Relaxed structures: Pbcn CaNb2O6(100) on I-4 ZnAl2Se4(100)

2 cells of CaNb2O6(100) on 1 of ZnAl2Se4(100), with [010] along [010]; the film is strained by +4.2% and −3.4% in the plane and −0.7% along its normal. The learned potential PET-MAD placed the film on the substrate, for up to three pairs of terminations. DFT then relaxed up to 6 Å on each side of the interface, with the rest of the substrate held and the rest of the film rigid, and the same atoms of each slab alone.

The interface (14 Al, 12 Ca, 24 Nb, 72 O, 28 Se and 7 Zn atoms), relaxed in r2SCAN+rVV10:
157
Lattice="5.5429 0 0 0 10.8518 0 0 0 57.6" pbc="T T F"
Se 1.463 1.282 7.003
Se 4.113 4.137 7.115
Al 2.74 2.65 8.346
Zn 0.349 0.457 8.835
Al 5.171 4.981 8.936
Se 4.135 6.881 9.892
Se 1.454 9.416 9.945
Se 4.095 1.47 10.042
Se 1.417 3.954 10.009
Zn 2.758 5.45 11.393
Al 0.011 8.152 11.374
Al 2.786 10.835 11.36
Se 1.373 1.414 12.69
Se 4.231 3.991 12.742
Se 1.403 6.86 12.834
Se 4.083 9.417 12.777
Zn 0 0 14.146
Al 2.771 2.713 14.146
Al 0 5.426 14.146
Se 1.312 3.991 15.549
Se 4.14 6.86 15.457
Se 1.46 9.417 15.514
Se 4.175 1.435 15.605
Al 2.771 0 16.917
Zn 2.771 5.426 16.917
Al 0 8.139 16.917
Se 1.368 1.435 18.229
Se 4.231 3.991 18.285
Se 4.083 9.417 18.32
Se 1.403 6.86 18.377
Zn 0 0 19.688
Al 2.771 2.713 19.688
Al 0 5.426 19.688
Se 4.15 6.891 20.987
Se 4.176 1.418 21.147
Se 1.318 4.011 21.101
Se 1.449 9.409 21.058
Zn 2.789 5.487 22.431
Al 5.535 8.152 22.481
Al 2.758 10.834 22.467
Se 1.474 1.464 23.809
Se 4.11 3.993 23.837
Se 4.076 9.412 23.902
Se 1.412 6.885 23.97
Al 0.378 4.971 24.913
Zn 5.185 0.456 24.985
Al 2.824 2.659 25.501
Se 1.323 4.016 26.75
Se 4.242 1.435 26.847
Ca 2.686 0.065 29.1
Ca 2.732 5.524 29.117
O 4.503 4.588 29.876
O 4.459 10.023 29.915
O 3.449 1.91 29.992
O 3.46 7.364 30.006
O 0.886 1.125 30.078
O 1.627 3.959 30.141
O 0.902 6.551 30.077
O 1.588 9.372 30.14
Nb 2.162 2.394 31.124
Nb 0.162 5.071 31.091
Nb 2.158 7.829 31.13
Nb 0.144 10.499 31.097
O 0.363 3.294 32.219
O 0.358 8.723 32.228
O 1.994 0.596 32.258
O 1.997 6.02 32.257
O 4.761 0.596 32.501
O 3.145 3.306 32.529
O 4.764 6.014 32.491
O 3.139 8.735 32.536
Nb 2.946 5.084 33.642
Nb 2.944 10.513 33.642
Nb 4.963 2.373 33.651
Nb 4.961 7.798 33.654
O 4.341 3.916 34.645
O 4.341 9.342 34.645
O 3.59 1.197 34.651
O 3.59 6.623 34.651
O 0.693 1.849 34.783
O 1.683 4.548 34.772
O 0.693 7.275 34.783
O 1.683 9.974 34.772
Ca 2.442 2.705 36.101
Ca 5.471 5.412 36.096
Ca 2.442 8.131 36.101
Ca 5.471 10.837 36.096
O 1.677 0.847 37.417
O 0.687 3.572 37.424
O 1.677 6.272 37.417
O 0.687 8.998 37.424
O 4.328 1.489 37.551
O 3.57 4.195 37.554
O 4.328 6.915 37.551
O 3.57 9.621 37.554
Nb 2.929 0.294 38.556
Nb 4.974 3.006 38.552
Nb 2.929 5.72 38.556
Nb 4.974 8.432 38.552
O 3.149 2.084 39.689
O 4.729 4.8 39.694
O 3.149 7.51 39.689
O 4.729 10.226 39.694
O 0.378 2.08 39.949
O 1.961 4.801 39.946
O 0.378 7.506 39.949
O 1.961 10.227 39.946
Nb 0.156 0.295 41.081
Nb 2.203 3.007 41.089
Nb 0.156 5.721 41.081
Nb 2.203 8.433 41.089
O 1.554 1.493 42.09
O 0.801 4.199 42.085
O 1.554 6.919 42.09
O 0.801 9.625 42.085
O 4.449 0.84 42.226
O 3.462 3.57 42.215
O 4.449 6.266 42.226
O 3.462 8.996 42.215
Ca 5.215 2.704 43.538
Ca 2.7 5.41 43.543
Ca 5.215 8.13 43.538
Ca 2.7 10.836 43.543
O 3.468 1.847 44.86
O 4.45 4.548 44.869
O 3.468 7.273 44.86
O 4.45 9.974 44.869
O 0.818 1.195 44.991
O 1.568 3.916 44.996
O 0.818 6.621 44.991
O 1.568 9.342 44.996
Nb 2.21 2.383 45.998
Nb 0.183 5.093 45.989
Nb 2.21 7.809 45.998
Nb 0.183 10.519 45.989
O 2.004 0.592 47.113
O 0.397 3.305 47.142
O 2.004 6.018 47.113
O 0.397 8.73 47.142
O 4.794 0.584 47.42
O 3.161 3.305 47.385
O 4.794 6.01 47.42
O 3.161 8.73 47.385
Nb 5 2.375 48.548
Nb 2.984 5.118 48.516
Nb 5 7.801 48.548
Nb 2.984 10.544 48.516
O 3.544 1.243 49.494
O 3.544 6.669 49.494
O 4.259 3.836 49.568
O 4.259 9.261 49.568
O 0.684 1.897 49.732
O 1.706 4.629 49.651
O 0.684 7.323 49.732
O 1.706 10.055 49.651
Ca 2.452 2.79 50.552
Ca 2.452 8.216 50.552

The strained slab of Pbcn CaNb2O6(100) alone (12 Ca, 24 Nb and 72 O atoms), relaxed in r2SCAN+rVV10:
108
Lattice="5.5429 0 0 0 10.8518 0 0 0 34.56" pbc="T T F"
Ca 2.714 0.069 6.569
Ca 2.714 5.495 6.569
O 4.481 4.587 7.366
O 4.48 10.013 7.366
O 0.906 1.11 7.539
O 3.459 1.908 7.452
O 0.906 6.536 7.539
O 3.459 7.334 7.452
O 1.618 3.944 7.602
O 1.618 9.37 7.602
Nb 2.172 2.387 8.586
Nb 0.163 5.059 8.557
Nb 2.172 7.813 8.586
Nb 0.163 10.485 8.557
O 2.009 0.584 9.72
O 0.371 3.281 9.682
O 2.009 6.01 9.72
O 0.371 8.707 9.682
O 4.775 0.58 9.96
O 3.154 3.295 9.991
O 4.775 6.006 9.96
O 3.154 8.721 9.991
Nb 4.974 2.359 11.114
Nb 2.956 5.073 11.103
Nb 4.974 7.785 11.114
Nb 2.956 10.498 11.103
O 3.602 1.184 12.112
O 4.354 3.903 12.107
O 3.602 6.61 12.112
O 4.354 9.329 12.107
O 0.705 1.836 12.245
O 1.695 4.535 12.233
O 0.705 7.262 12.245
O 1.695 9.961 12.233
Ca 2.454 2.692 13.562
Ca 5.483 5.398 13.557
Ca 2.454 8.118 13.562
Ca 5.483 10.824 13.557
O 1.689 0.833 14.879
O 0.7 3.559 14.885
O 1.689 6.259 14.879
O 0.7 8.985 14.885
O 4.34 1.476 15.012
O 3.582 4.182 15.015
O 4.34 6.902 15.012
O 3.582 9.608 15.015
Nb 2.941 0.281 16.018
Nb 4.986 2.993 16.014
Nb 2.941 5.707 16.018
Nb 4.986 8.418 16.014
O 3.161 2.071 17.151
O 4.742 4.787 17.155
O 3.161 7.497 17.151
O 4.742 10.213 17.155
O 0.39 2.067 17.41
O 1.973 4.788 17.407
O 0.39 7.493 17.41
O 1.973 10.214 17.407
Nb 0.168 0.282 18.543
Nb 0.168 5.708 18.543
Nb 2.216 2.994 18.55
Nb 2.216 8.42 18.55
O 0.813 4.186 19.547
O 0.813 9.612 19.547
O 1.566 1.48 19.551
O 1.566 6.906 19.551
O 4.461 0.827 19.687
O 3.474 3.557 19.677
O 4.461 6.253 19.687
O 3.474 8.983 19.677
Ca 5.227 2.691 20.999
Ca 2.712 5.397 21.005
Ca 5.227 8.117 20.999
Ca 2.712 10.823 21.005
O 3.48 1.834 22.322
O 4.462 4.535 22.33
O 3.48 7.26 22.322
O 4.462 9.961 22.33
O 0.83 1.182 22.452
O 1.581 3.903 22.457
O 0.83 6.608 22.452
O 1.581 9.329 22.457
Nb 2.222 2.37 23.459
Nb 0.195 5.08 23.45
Nb 2.222 7.796 23.459
Nb 0.195 10.506 23.45
O 2.017 0.579 24.574
O 0.41 3.291 24.603
O 2.017 6.005 24.574
O 0.41 8.717 24.603
O 3.173 3.291 24.846
O 3.173 8.717 24.846
O 4.806 0.571 24.881
O 4.806 5.996 24.881
Nb 5.012 2.362 26.009
Nb 2.996 5.105 25.977
Nb 5.012 7.788 26.009
Nb 2.996 10.53 25.977
O 3.556 1.23 26.956
O 4.271 3.822 27.029
O 3.556 6.656 26.956
O 4.271 9.248 27.029
O 1.718 4.616 27.112
O 1.718 10.042 27.112
O 0.697 1.884 27.193
O 0.697 7.31 27.193
Ca 2.464 2.777 28.013
Ca 2.464 8.203 28.013
